Relaxed structures from a DFT study of the asymmetric 66° grain boundary (3 -2 5)/(-4 -1 5) in MnP-type NiSi

They can include metastable forms and reference structures, such as a clean host or a free molecule. Learned potentials proposed many of the starting structures, and made any amorphous part.

A form of the boundary (148 Ni and 148 Si atoms), relaxed in r2SCAN:
296
Lattice="8.2657 0 0.0028 2.2569 14.1438 0.0007 1.0889 4.5795 30.3596" pbc="T T T"
Ni 4.448 11.957 0.006
Ni 8.627 12.017 0.032
Si 4.004 1.297 0.33
Si 8.847 5.907 0.282
Si 5.988 4.527 0.404
Si 3.478 13.993 0.483
Ni 3.923 3.667 0.689
Ni 8.12 3.698 0.707
Ni 3.745 7.88 0.879
Ni 7.92 7.934 0.881
Si 5.871 7.046 1.196
Si 2.416 11.674 1.202
Si 3.001 5.672 1.349
Si 7.856 10.281 1.345
Ni 5.789 9.388 1.628
Ni 5.525 13.65 1.626
Ni 1.705 9.44 1.665
Ni 9.719 13.708 1.677
Si 1.9 3.329 1.879
Si 7.348 1.924 1.966
Si 7.662 12.828 2.038
Si 4.835 11.418 2.204
Ni 5.276 1.051 2.271
Ni 1.192 1.077 2.352
Ni 5.077 5.301 2.473
Ni 0.996 5.358 2.508
Si 7.195 4.462 2.734
Si 3.769 9.074 2.831
Si 4.318 3.085 2.904
Si 9.215 7.7 2.942
Ni 7.155 6.81 3.238
Ni 3.047 6.842 3.313
Ni 6.9 11.075 3.335
Si 3.233 0.788 3.442
Ni 2.819 11.115 3.415
Si 9.035 10.233 3.743
Si 2.664 13.479 3.727
Si 6.226 8.842 3.838
Ni 6.389 2.7 3.938
Ni 2.307 2.799 4.047
Ni 8.884 12.558 4.012
Ni 4.823 12.661 4.076
Si 8.502 1.902 4.315
Si 5.123 6.464 4.424
Si 7.934 14.562 4.417
Si 2.283 5.102 4.625
Ni 8.446 4.252 4.736
Ni 4.355 4.188 4.915
Ni 8.308 8.435 4.979
Ni 4.224 8.517 5.029
Si 6.884 12.339 5.255
Si 2.151 7.577 5.446
Si 4.075 10.919 5.422
Si 7.645 6.246 5.459
Ni 5.802 14.463 5.584
Ni 2.044 9.886 5.75
Ni 9.941 14.38 5.653
Ni 6.21 10.082 5.752
Si 6.46 3.886 5.87
Ni 5.592 1.774 6.147
Si 3.788 13.457 6.067
Ni 1.527 1.634 6.178
Si 3.512 2.543 6.539
Ni 5.627 5.904 6.575
Si 8.879 3.551 6.842
Ni 1.46 5.748 6.76
Si 8.239 9.593 6.864
Si 5.591 8.217 6.969
Si 3.598 4.954 7.104
Si 9.503 12.739 7.228
Ni 3.535 7.297 7.287
Si 7.096 13.958 7.256
Ni 7.71 7.383 7.443
Ni 3.288 11.702 7.399
Ni 7.37 11.665 7.4
Si 2.924 9.413 7.847
Si 5.307 10.627 7.922
Si 0.533 1.343 8.132
Si 5.795 2.832 8.051
Ni 4.877 14.565 8.084
Ni 8.941 14.797 8.217
Si 7.135 5.281 8.272
Ni 9.474 10.681 8.402
Ni 7.859 3.283 8.943
Ni 3.759 3.416 8.89
Si 1.658 4.463 8.87
Ni 4.832 5.759 9.017
Ni 4.641 8.67 9.083
Si 4.606 12.558 9.196
Ni 2.53 13.401 9.238
Si 8.583 8.74 9.327
Si 6.477 7.34 9.366
Ni 6.76 13.382 9.365
Ni 9.056 6.468 9.575
Si 2.971 7.151 9.567
Si 7.472 11.101 9.562
Ni 1.654 2.286 10.034
Si 5.952 15.455 9.973
Ni 5.824 2.169 10.175
Si 8.838 14.06 10.326
Ni 2.387 9.337 10.368
Si 9.892 11.655 10.402
Ni 6.577 9.282 10.597
Si 4.517 10.331 10.648
Ni 2.913 5.154 10.729
Ni 7.028 5.293 10.67
Si 4.986 4.229 10.762
Si 7.882 2.905 11.135
Si 2.976 14.618 11.154
Ni 3.69 12.339 11.353
Ni 7.87 12.321 11.463
Si 5.801 13.258 11.488
Ni 4.36 8.188 11.629
Ni 8.596 8.156 11.676
Si 9.166 5.839 11.756
Si 6.477 7.248 11.786
Si 2.023 3.448 11.98
Ni 5.009 15.313 12.154
Ni 9.217 15.255 12.245
Si 4.876 2.043 12.267
Si 7.798 10.161 12.452
Ni 5.737 11.094 12.498
Si 2.358 8.802 12.634
Ni 9.913 11.064 12.556
Si 3.387 6.364 12.665
Ni 4.101 4.105 12.943
Si 6.225 4.989 12.938
Ni 8.299 4.088 13.026
Si 9.137 13.114 13.298
Ni 7.08 14.055 13.315
Ni 2.986 14.02 13.352
Si 3.707 11.755 13.547
Si 4.759 9.329 13.576
Ni 1.393 6.988 13.749
Ni 5.446 7.036 13.755
Si 7.62 7.959 13.887
Ni 2.087 2.817 14.145
Ni 6.17 2.865 14.088
Si 10.488 16.07 14.069
Si 5.05 14.69 14.331
Si 6.134 12.285 14.433
Ni 2.749 9.964 14.639
Ni 6.846 10.005 14.606
Si 8.968 10.908 14.738
Si 1.312 4.88 14.847
Ni 3.425 5.779 14.893
Ni 7.498 5.787 14.865
Si 4.139 3.496 15.124
Si 7.483 15.227 15.235
Ni 4.124 12.936 15.494
Ni 8.197 12.944 15.467
Si 10.31 13.844 15.513
Si 2.654 7.815 15.621
Ni 8.873 8.759 15.721
Ni 4.776 8.718 15.753
Si 5.488 6.438 15.927
Si 6.572 4.033 16.029
Ni 9.535 15.906 16.214
Si 1.134 2.653 16.29
Ni 5.452 15.858 16.271
Si 4.002 10.764 16.473
Ni 6.176 11.688 16.604
Ni 10.229 11.735 16.61
Si 7.915 6.968 16.812
Si 6.862 9.394 16.783
Ni 4.542 4.668 17.045
Ni 8.635 4.703 17.007
Si 2.485 5.609 17.061
Ni 3.323 14.635 17.334
Si 5.397 13.735 17.422
Ni 7.52 14.618 17.417
Si 9.263 9.921 17.725
Si 8.235 12.359 17.694
Ni 1.709 7.659 17.803
Ni 5.885 7.629 17.861
Si 3.824 8.562 17.908
Ni 2.405 3.469 18.115
Si 6.745 16.68 18.092
Ni 6.613 3.411 18.205
Si 9.599 15.275 18.379
Si 5.145 11.476 18.574
Si 2.456 12.884 18.604
Ni 7.262 10.536 18.73
Ni 3.025 10.567 18.684
Si 5.821 5.465 18.871
Ni 3.752 6.402 18.896
Ni 7.932 6.384 19.006
Si 8.646 4.105 19.205
Si 3.74 15.818 19.224
Ni 8.709 13.57 19.63
Si 6.636 14.494 19.597
Si 7.105 8.392 19.711
Ni 4.594 13.43 19.689
Ni 5.045 9.441 19.762
Si 2.784 4.663 20.033
Si 1.73 7.068 19.958
Ni 9.235 9.386 19.992
Ni 5.798 16.554 20.184
Ni 9.968 16.437 20.326
Si 5.67 3.269 20.386
Si 4.149 7.623 20.798
Si 8.651 11.572 20.792
Ni 2.566 12.255 20.784
Ni 4.862 5.342 20.994
Si 3.039 9.983 21.032
Si 5.145 11.384 20.994
Ni 9.092 5.322 21.121
Si 7.016 6.165 21.163
Ni 6.981 10.053 21.276
Ni 6.79 12.964 21.342
Ni 3.763 15.44 21.416
Si 9.964 14.261 21.489
Ni 7.863 15.307 21.469
Ni 2.148 8.043 21.957
Ni 2.68 3.926 22.142
Si 4.487 13.442 22.087
Si 11.089 17.38 22.227
Ni 6.745 4.158 22.275
Si 5.827 15.891 22.308
Si 6.314 8.096 22.437
Si 8.698 9.31 22.513
Ni 3.912 11.34 22.916
Ni 8.334 7.021 22.961
Ni 4.251 7.058 22.959
Si 4.526 4.765 23.103
Si 2.119 5.984 23.132
Ni 8.087 11.426 23.072
Si 8.024 13.769 23.255
Si 6.03 10.506 23.39
Si 3.383 9.13 23.496
Si 2.743 15.172 23.517
Ni 10.162 12.975 23.599
Ni 5.995 12.819 23.784
Si 8.11 16.18 23.82
Ni 6.03 16.949 24.212
Ni 10.095 17.089 24.182
Si 7.834 5.266 24.293
Si 5.162 14.838 24.489
Ni 5.412 8.641 24.607
Ni 9.578 8.837 24.61
Ni 1.681 4.343 24.706
Ni 5.82 4.26 24.776
Si 7.547 7.804 24.937
Si 9.471 11.146 24.913
Si 3.977 12.477 24.9
Si 4.738 6.384 25.104
Ni 7.398 10.206 25.331
Ni 3.314 10.288 25.381
Ni 7.267 14.535 25.444
Ni 3.176 14.471 25.623
Si 9.338 13.621 25.734
Si 3.688 4.161 25.943
Si 6.499 12.259 25.936
Si 3.12 16.821 26.044
Ni 6.798 6.063 26.284
Ni 2.738 6.165 26.347
Ni 9.315 15.924 26.312
Ni 5.233 16.024 26.421
Si 5.396 9.881 26.521
Si 8.958 5.244 26.632
Si 2.587 8.49 26.616
Ni 8.803 7.608 26.944
Si 8.389 17.935 26.917
Ni 4.722 7.648 27.024
Ni 8.575 11.882 27.047
Ni 4.467 11.913 27.121
Si 2.407 11.023 27.418
Si 7.853 9.649 27.528
Si 7.304 15.638 27.455
Si 4.427 14.261 27.626
Ni 6.545 13.423 27.887
Ni 10.626 13.365 27.851
Ni 10.43 17.646 28.008
Ni 6.346 17.672 28.088
Si 6.787 7.305 28.155
Si 3.96 5.895 28.321
Si 4.273 16.799 28.393
Si 9.722 15.394 28.481
Ni 1.903 5.015 28.683
Ni 6.097 5.073 28.733
Ni 5.833 9.335 28.732
Ni 9.917 9.283 28.694
Si 3.766 8.442 29.014
Si 8.62 13.051 29.011
Si 9.206 7.049 29.157
Si 5.751 11.677 29.163
Ni 3.702 10.789 29.478
Ni 7.877 10.843 29.48
Ni 3.501 15.026 29.652
Ni 7.699 15.056 29.671
Si 8.144 4.73 29.876
Si 5.634 14.196 29.955
Si 7.618 17.427 30.029
Si 2.774 12.816 30.077
Ni 2.995 6.707 30.328
Ni 7.174 6.766 30.353

A form of the boundary (152 Ni and 152 Si atoms), relaxed in r2SCAN:
304
Lattice="8.2657 0 0.0057 2.2569 14.1438 0.0108 1.4481 1.79 31.1978" pbc="T T T"
Si 5.531 4.076 0.022
Si 2.138 8.687 0.097
Ni 4.25 7.841 0.402
Ni 8.346 7.794 0.389
Ni 4.041 12.096 0.517
Ni 8.12 12.055 0.492
Si 4.454 1.742 0.682
Si 1.666 0.318 0.805
Si 1.979 11.217 0.841
Si 7.421 9.826 1.001
Ni 7.595 3.718 1.184
Ni 3.508 3.778 1.198
Ni 6.05 13.632 1.197
Ni 10.129 13.577 1.177
Si 1.444 2.89 1.504
Si 6.328 7.494 1.554
Si 6.89 1.464 1.665
Si 3.437 6.115 1.662
Ni 1.376 5.25 1.933
Ni 5.572 5.289 1.945
Ni 9.48 9.458 2.14
Ni 5.404 9.51 2.184
Si 8.102 13.284 2.392
Si 3.348 8.63 2.468
Si 5.311 11.882 2.522
Si 8.742 7.254 2.622
Ni 0.684 1.127 2.799
Ni 3.244 10.986 2.836
Ni 4.872 1.172 2.858
Ni 7.427 11.043 2.916
Si 7.62 4.912 3.117
Si 2.799 0.297 3.157
Si 4.776 3.538 3.201
Si 2.282 13.022 3.372
Ni 2.702 2.677 3.471
Ni 6.88 2.683 3.556
Ni 2.546 6.892 3.745
Ni 6.734 6.939 3.778
Si 4.666 6.057 3.975
Si 9.489 10.68 4.047
Si 1.746 4.697 4.164
Si 6.704 9.276 4.21
Ni 4.631 8.387 4.523
Ni 4.346 12.695 4.482
Si 0.662 2.388 4.644
Ni 8.794 8.417 4.592
Ni 8.531 12.716 4.598
Si 6.151 0.941 4.892
Si 3.699 10.443 5.019
Si 6.469 11.81 4.952
Ni 6.322 14.221 5.109
Ni 3.826 4.327 5.182
Ni 8.004 4.39 5.3
Ni 10.527 14.241 5.273
Si 3.133 2.095 5.638
Si 5.924 3.452 5.584
Si 2.601 8.065 5.705
Si 7.994 6.693 5.923
Ni 5.894 5.823 5.993
Ni 1.81 5.815 6.186
Ni 5.767 10.022 6.222
Ni 9.918 10.136 6.224
Si 4.315 13.985 6.415
Si 7.905 9.139 6.722
Si 9.816 12.512 6.689
Ni 1.026 1.945 6.791
Si 5.133 7.827 6.757
Ni 3.69 11.779 6.825
Ni 5.183 1.695 6.904
Si 3.923 5.517 7.122
Ni 7.791 11.427 7.111
Si 6.905 13.46 7.08
Si 7.339 0.918 7.307
Ni 7.24 3.237 7.443
Ni 3.074 3.401 7.416
Si 0.97 4.164 7.803
Ni 3.109 7.524 7.904
Si 3.184 9.933 7.875
Si 6.313 5.165 8.116
Ni 7.214 7.371 8.05
Si 5.582 11.166 8.11
Si 9.339 6.61 8.397
Si 2.312 1.517 8.512
Ni 4.934 13.336 8.525
Ni 9.426 9.039 8.633
Ni 8.832 13.333 8.567
Ni 5.104 8.958 8.737
Si 6.807 14.48 9.117
Ni 8.366 1.997 9.328
Si 3.279 4.594 9.308
Si 6.316 3.006 9.441
Si 8.834 11.093 9.423
Ni 4.154 2.444 9.561
Ni 2.731 11.917 9.56
Ni 6.853 12.141 9.683
Si 4.51 7.072 9.842
Si 7.404 6.069 10.115
Si 3.163 9.501 10.149
Ni 5.329 4.944 10.229
Ni 1.235 5.076 10.169
Si 10.355 14.029 10.275
Ni 2.259 7.465 10.411
Ni 1.945 0.824 10.582
Ni 6.094 0.938 10.567
Si 5.853 10.216 10.578
Si 4.772 12.66 10.702
Si 8.623 8.839 10.789
Ni 6.501 7.998 10.87
Si 1.182 2.924 11.223
Ni 7.413 3.915 11.321
Ni 3.28 3.851 11.466
Si 4.003 1.563 11.624
Ni 7.948 10.908 11.644
Si 7.309 13.258 11.596
Si 10.069 11.831 11.707
Ni 3.862 10.852 11.771
Ni 8.608 6.784 12.013
Si 2.404 5.844 12.098
Ni 4.536 6.683 12.095
Si 5.388 4.469 12.43
Si 6.465 2.102 12.464
Ni 9.388 13.893 12.529
Ni 5.265 13.883 12.624
Si 3.205 14.835 12.694
Si 3.802 8.732 12.815
Ni 9.975 9.682 12.775
Ni 5.909 9.682 12.855
Si 6.61 7.419 13.044
Si 7.779 5.046 13.284
Ni 8.495 2.757 13.429
Ni 4.416 2.716 13.531
Si 2.339 3.656 13.566
Si 5.144 11.716 13.592
Ni 3.078 12.634 13.635
Ni 7.278 12.603 13.725
Si 7.966 10.325 13.841
Si 9.053 7.934 13.982
Ni 1.549 5.707 14.284
Ni 5.764 5.693 14.326
Si 3.68 6.563 14.282
Ni 2.23 1.488 14.542
Si 6.551 14.681 14.459
Ni 6.424 1.449 14.608
Si 10.384 10.856 14.73
Si 9.334 13.294 14.711
Ni 2.861 8.587 14.975
Ni 7.046 8.556 15.019
Si 4.979 9.498 15.015
Si 5.688 3.525 15.342
Ni 7.807 4.419 15.448
Ni 3.619 4.46 15.396
Si 8.479 2.132 15.612
Si 3.514 13.822 15.584
Ni 4.185 11.535 15.747
Ni 8.373 11.494 15.799
Si 6.304 12.429 15.854
Si 7.013 6.456 16.181
Ni 4.946 7.398 16.177
Ni 9.132 7.367 16.221
Si 2.658 2.66 16.485
Si 1.608 5.098 16.466
Ni 5.568 14.505 16.587
Si 5.441 1.273 16.737
Ni 9.763 14.466 16.653
Si 8.312 9.391 16.914
Ni 10.443 10.247 16.912
Ni 6.228 10.261 16.87
Si 2.939 8.02 17.213
Si 4.027 5.629 17.354
Ni 4.714 3.351 17.471
Ni 8.914 3.32 17.561
Si 6.848 4.239 17.604
Si 9.653 12.298 17.63
Ni 7.576 13.238 17.665
Ni 3.497 13.197 17.767
Si 4.213 10.908 17.911
Si 5.382 8.535 18.152
Ni 6.083 6.272 18.341
Ni 2.017 6.272 18.42
Si 8.19 7.222 18.381
Si 8.787 1.119 18.501
Ni 6.727 2.071 18.571
Ni 2.605 2.061 18.666
Si 5.527 13.852 18.732
Si 6.604 11.485 18.766
Ni 7.457 9.271 19.101
Si 9.588 10.11 19.098
Ni 3.384 9.17 19.182
Ni 8.13 5.103 19.424
Si 1.924 4.123 19.488
Si 4.683 2.696 19.6
Ni 4.044 5.046 19.552
Si 7.989 14.391 19.571
Ni 8.713 12.103 19.729
Ni 4.579 12.039 19.875
Si 10.81 13.031 19.972
Ni 5.491 7.956 20.326
Si 3.37 7.115 20.406
Si 7.221 3.294 20.493
Si 6.139 5.738 20.618
Ni 5.898 15.016 20.629
Ni 10.047 15.13 20.613
Ni 9.733 8.489 20.785
Si 1.637 1.925 20.921
Si 8.829 6.453 21.047
Ni 10.757 10.878 21.027
Ni 6.663 11.01 20.966
Si 4.589 9.885 21.081
Si 7.482 8.883 21.353
Ni 5.139 3.813 21.512
Ni 9.261 4.037 21.636
Ni 7.838 13.51 21.635
Si 3.158 4.861 21.773
Si 5.676 12.948 21.755
Si 8.713 11.36 21.888
Ni 3.626 13.957 21.868
Si 5.186 1.475 22.079
Ni 6.888 6.997 22.459
Ni 3.16 2.621 22.628
Ni 2.566 6.916 22.563
Ni 7.058 2.618 22.67
Si 9.681 14.437 22.684
Si 2.653 9.344 22.799
Si 6.41 4.788 23.086
Ni 4.779 8.583 23.145
Si 5.679 10.789 23.08
Si 8.808 6.021 23.32
Ni 8.884 8.43 23.292
Si 2.757 11.79 23.387
Ni 8.919 12.553 23.779
Ni 4.752 12.717 23.752
Si 4.653 15.036 23.889
Si 5.087 2.494 24.116
Ni 4.201 4.527 24.084
Si 8.07 10.437 24.073
Ni 6.809 14.259 24.292
Ni 8.302 4.175 24.37
Si 6.859 8.127 24.439
Ni 10.966 14.009 24.404
Si 2.176 3.442 24.506
Si 4.087 6.815 24.474
Si 7.677 1.969 24.781
Ni 2.074 5.818 24.972
Ni 6.225 5.932 24.974
Ni 10.182 10.139 25.01
Ni 6.098 10.131 25.202
Si 3.998 9.262 25.272
Si 9.391 7.89 25.491
Si 6.069 12.503 25.611
Si 8.859 13.859 25.558
Ni 1.465 1.713 25.922
Ni 3.988 11.564 25.896
Ni 8.166 11.627 26.014
Ni 5.67 1.733 26.087
Si 5.524 4.144 26.243
Si 8.293 5.511 26.176
Si 5.842 15.013 26.304
Ni 3.461 3.238 26.598
Ni 3.198 7.537 26.603
Si 11.33 13.566 26.551
Ni 7.646 3.259 26.714
Ni 7.362 7.567 26.672
Si 5.289 6.678 26.986
Si 10.247 11.257 27.031
Si 2.504 5.274 27.148
Si 7.326 9.897 27.221
Ni 5.258 9.015 27.417
Ni 9.447 9.062 27.451
Ni 5.112 13.271 27.64
Ni 9.29 13.277 27.725
Si 9.71 2.932 27.824
Si 7.216 12.417 27.994
Si 9.193 15.657 28.038
Si 4.372 11.042 28.078
Ni 4.565 4.911 28.28
Ni 7.12 14.782 28.337
Ni 8.748 4.968 28.36
Ni 11.308 14.827 28.396
Si 3.25 8.7 28.574
Si 6.681 4.072 28.674
Si 8.644 7.324 28.727
Si 3.89 2.671 28.803
Ni 6.588 6.444 29.012
Ni 2.512 6.496 29.056
Ni 6.42 10.665 29.25
Ni 10.616 10.704 29.262
Si 8.555 9.839 29.533
Si 5.102 14.491 29.53
Si 5.664 8.46 29.642
Si 10.548 13.064 29.692
Ni 5.942 2.322 29.998
Ni 1.863 2.377 30.018
Ni 4.397 12.237 30.012
Ni 8.484 12.176 29.998
Si 4.572 6.128 30.194
Si 10.013 4.737 30.354
Si 10.326 15.636 30.391
Si 7.538 14.212 30.513
Ni 3.872 3.899 30.704
Ni 7.952 3.858 30.679
Ni 7.742 8.113 30.794
Ni 3.646 8.16 30.806
Si 9.854 7.267 31.099
Si 6.462 11.878 31.173

A form of the boundary (152 Ni and 152 Si atoms), relaxed in r2SCAN:
304
Lattice="8.2657 0 0.0044 2.2569 14.1438 0.0067 1.4533 1.8008 31.1978" pbc="T T T"
Si 5.531 4.076 0.023
Si 2.138 8.687 0.097
Ni 4.25 7.841 0.402
Ni 8.346 7.795 0.389
Ni 4.041 12.096 0.517
Ni 8.12 12.056 0.491
Si 4.454 1.742 0.682
Si 1.666 0.318 0.805
Si 1.979 11.217 0.841
Si 7.421 9.826 1.001
Ni 7.595 3.717 1.184
Ni 3.508 3.778 1.198
Ni 6.05 13.632 1.197
Ni 10.129 13.577 1.177
Si 1.444 2.889 1.504
Si 6.328 7.494 1.554
Si 6.89 1.464 1.665
Si 3.437 6.115 1.662
Ni 1.376 5.25 1.933
Ni 5.572 5.289 1.945
Ni 9.48 9.458 2.14
Ni 5.404 9.51 2.184
Si 8.102 13.283 2.392
Si 3.348 8.63 2.468
Si 5.311 11.882 2.522
Si 8.741 7.254 2.622
Ni 0.684 1.127 2.8
Ni 3.244 10.986 2.836
Ni 4.872 1.172 2.859
Ni 7.427 11.043 2.916
Si 7.62 4.912 3.117
Si 2.799 0.297 3.158
Si 4.775 3.537 3.201
Si 2.282 13.022 3.372
Ni 2.702 2.676 3.471
Ni 6.879 2.683 3.557
Ni 2.545 6.892 3.744
Ni 6.733 6.939 3.778
Si 4.666 6.057 3.975
Si 9.488 10.679 4.047
Si 1.745 4.697 4.164
Si 6.703 9.276 4.21
Ni 4.63 8.387 4.523
Ni 4.346 12.695 4.483
Si 0.662 2.387 4.645
Ni 8.793 8.417 4.592
Ni 8.531 12.716 4.597
Si 6.15 0.941 4.892
Si 3.698 10.443 5.02
Si 6.468 11.809 4.952
Ni 6.322 14.22 5.11
Ni 3.825 4.327 5.182
Ni 8.003 4.389 5.299
Ni 10.526 14.241 5.274
Si 3.132 2.094 5.639
Si 5.922 3.451 5.585
Si 2.6 8.064 5.704
Si 7.993 6.692 5.922
Ni 5.893 5.824 5.994
Ni 1.809 5.814 6.184
Ni 5.767 10.022 6.223
Ni 9.918 10.135 6.224
Si 4.315 13.985 6.415
Si 7.904 9.138 6.72
Si 9.815 12.511 6.69
Ni 1.025 1.944 6.792
Si 5.131 7.827 6.756
Ni 3.689 11.779 6.826
Ni 5.183 1.694 6.904
Si 3.921 5.517 7.122
Ni 7.792 11.424 7.117
Si 6.904 13.457 7.081
Si 7.338 0.917 7.307
Ni 7.238 3.237 7.443
Ni 3.072 3.401 7.417
Si 0.967 4.164 7.801
Ni 3.107 7.524 7.902
Si 3.182 9.934 7.877
Ni 7.212 7.37 8.048
Si 6.312 5.165 8.116
Si 5.58 11.166 8.111
Si 9.337 6.609 8.395
Si 2.311 1.517 8.512
Ni 4.933 13.336 8.526
Ni 9.425 9.038 8.633
Ni 8.831 13.333 8.568
Ni 5.104 8.957 8.736
Si 6.806 14.48 9.116
Ni 8.366 1.998 9.328
Si 3.279 4.595 9.307
Si 6.315 3.006 9.441
Si 8.834 11.093 9.424
Ni 4.153 2.445 9.561
Ni 2.73 11.918 9.561
Ni 6.853 12.141 9.684
Si 4.51 7.073 9.843
Si 7.403 6.07 10.114
Si 3.16 9.498 10.15
Ni 5.329 4.944 10.23
Ni 1.235 5.074 10.168
Si 10.354 14.029 10.275
Ni 2.257 7.458 10.403
Ni 1.945 0.824 10.583
Ni 6.093 0.938 10.567
Si 5.852 10.216 10.578
Si 4.771 12.659 10.703
Si 8.627 8.839 10.795
Ni 6.503 7.999 10.87
Si 1.183 2.923 11.224
Ni 7.413 3.915 11.321
Ni 3.28 3.852 11.466
Si 4.003 1.563 11.625
Ni 7.948 10.908 11.645
Si 7.309 13.258 11.596
Si 10.068 11.832 11.708
Ni 3.861 10.85 11.771
Ni 8.609 6.783 12.013
Si 2.406 5.846 12.096
Ni 4.537 6.684 12.096
Si 5.387 4.47 12.43
Si 6.465 2.103 12.464
Ni 9.388 13.894 12.53
Ni 5.265 13.883 12.625
Si 3.205 14.835 12.695
Si 3.803 8.734 12.817
Ni 9.976 9.686 12.779
Ni 5.91 9.683 12.855
Si 6.611 7.42 13.044
Si 7.779 5.046 13.284
Ni 8.495 2.757 13.429
Ni 4.416 2.716 13.531
Si 2.339 3.657 13.565
Si 5.144 11.716 13.592
Ni 3.078 12.634 13.635
Ni 7.277 12.604 13.725
Si 7.966 10.327 13.843
Si 9.054 7.936 13.981
Ni 1.55 5.709 14.282
Ni 5.765 5.694 14.326
Si 3.68 6.564 14.282
Ni 2.23 1.489 14.543
Si 6.551 14.682 14.459
Ni 6.424 1.449 14.608
Si 10.384 10.857 14.733
Si 9.333 13.295 14.712
Ni 2.86 8.588 14.976
Ni 7.047 8.558 15.019
Si 4.979 9.499 15.016
Si 5.689 3.526 15.342
Ni 7.807 4.42 15.448
Ni 3.619 4.461 15.395
Si 8.479 2.133 15.612
Si 3.514 13.824 15.584
Ni 4.185 11.537 15.748
Ni 8.373 11.496 15.801
Si 6.304 12.431 15.855
Si 7.013 6.458 16.181
Ni 4.946 7.399 16.177
Ni 9.132 7.369 16.22
Si 2.659 2.662 16.484
Si 1.608 5.1 16.463
Ni 5.568 14.507 16.588
Si 5.441 1.275 16.737
Ni 9.763 14.467 16.654
Si 8.312 9.393 16.914
Ni 10.443 10.248 16.915
Ni 6.228 10.262 16.871
Si 2.939 8.021 17.215
Si 4.026 5.63 17.354
Ni 4.715 3.353 17.471
Ni 8.915 3.323 17.561
Si 6.849 4.241 17.604
Si 9.653 12.3 17.631
Ni 7.576 13.24 17.665
Ni 3.497 13.199 17.768
Si 4.213 10.911 17.912
Si 5.382 8.536 18.153
Ni 6.082 6.273 18.341
Ni 2.017 6.27 18.417
Si 8.19 7.223 18.379
Si 8.788 1.122 18.502
Ni 6.728 2.074 18.572
Ni 2.605 2.063 18.666
Si 5.528 13.854 18.733
Si 6.605 11.487 18.766
Ni 7.455 9.273 19.101
Si 9.586 10.111 19.1
Ni 3.384 9.174 19.183
Ni 8.132 5.107 19.426
Si 1.925 4.125 19.488
Si 4.683 2.699 19.6
Ni 4.044 5.048 19.552
Si 7.99 14.394 19.571
Ni 8.713 12.105 19.73
Ni 4.58 12.042 19.875
Si 10.81 13.033 19.973
Ni 5.489 7.957 20.327
Si 3.365 7.117 20.402
Si 7.221 3.298 20.493
Si 6.14 5.74 20.619
Ni 5.899 15.018 20.629
Ni 10.048 15.132 20.613
Ni 9.735 8.498 20.793
Si 1.638 1.927 20.921
Si 8.832 6.459 21.046
Ni 10.758 10.883 21.028
Ni 6.664 11.013 20.967
Si 4.589 9.887 21.083
Si 7.482 8.884 21.354
Ni 5.14 3.816 21.512
Ni 9.263 4.039 21.635
Ni 7.84 13.512 21.635
Si 3.159 4.863 21.772
Si 5.678 12.951 21.755
Si 8.714 11.361 21.889
Ni 3.627 13.959 21.868
Si 5.187 1.477 22.08
Ni 6.889 6.999 22.46
Ni 3.162 2.624 22.628
Ni 2.568 6.919 22.563
Ni 7.059 2.62 22.67
Si 9.682 14.44 22.684
Si 2.656 9.347 22.802
Si 6.412 4.791 23.085
Ni 4.781 8.587 23.148
Si 5.681 10.791 23.08
Si 8.811 6.022 23.319
Ni 8.886 8.433 23.294
Si 2.759 11.793 23.391
Ni 8.92 12.555 23.78
Ni 4.755 12.72 23.753
Si 4.654 15.039 23.889
Si 5.088 2.499 24.116
Ni 4.201 4.532 24.079
Si 8.072 10.439 24.075
Ni 6.81 14.263 24.293
Ni 8.303 4.178 24.37
Si 6.861 8.129 24.44
Ni 10.968 14.012 24.405
Si 2.177 3.446 24.507
Si 4.089 6.819 24.476
Si 7.677 1.972 24.781
Ni 2.075 5.821 24.972
Ni 6.225 5.934 24.974
Ni 10.184 10.143 25.012
Ni 6.1 10.133 25.202
Si 3.999 9.265 25.274
Si 9.392 7.892 25.492
Si 6.07 12.506 25.612
Si 8.86 13.862 25.558
Ni 1.466 1.716 25.922
Ni 3.99 11.567 25.897
Ni 8.167 11.63 26.015
Ni 5.67 1.737 26.086
Si 5.525 4.147 26.244
Si 8.294 5.514 26.176
Si 5.842 15.016 26.305
Ni 3.462 3.24 26.599
Ni 3.199 7.539 26.605
Si 11.33 13.57 26.552
Ni 7.647 3.262 26.714
Ni 7.363 7.57 26.673
Si 5.29 6.681 26.986
Si 10.248 11.26 27.033
Si 2.504 5.278 27.149
Si 7.327 9.899 27.222
Ni 5.259 9.018 27.418
Ni 9.448 9.065 27.452
Ni 5.113 13.274 27.64
Ni 9.291 13.28 27.725
Si 9.711 2.934 27.824
Si 7.217 12.419 27.995
Si 9.193 15.66 28.038
Si 4.373 11.044 28.079
Ni 4.566 4.914 28.28
Ni 7.12 14.785 28.338
Ni 8.749 4.971 28.36
Ni 11.309 14.83 28.397
Si 3.251 8.702 28.574
Si 6.682 4.074 28.674
Si 8.645 7.327 28.728
Si 3.891 2.673 28.804
Ni 6.588 6.447 29.013
Ni 2.513 6.498 29.056
Ni 6.421 10.668 29.251
Ni 10.617 10.707 29.263
Si 8.556 9.842 29.534
Si 5.102 14.493 29.531
Si 5.665 8.463 29.643
Si 10.549 13.067 29.692
Ni 5.943 2.324 29.999
Ni 1.863 2.38 30.019
Ni 4.397 12.239 30.012
Ni 8.485 12.179 29.998
Si 4.572 6.131 30.195
Si 10.014 4.74 30.355
Si 10.327 15.639 30.391
Si 7.538 14.215 30.514
Ni 3.873 3.901 30.705
Ni 7.952 3.861 30.679
Ni 7.743 8.115 30.795
Ni 3.647 8.162 30.807
Si 9.855 7.269 31.1
Si 6.462 11.881 31.174
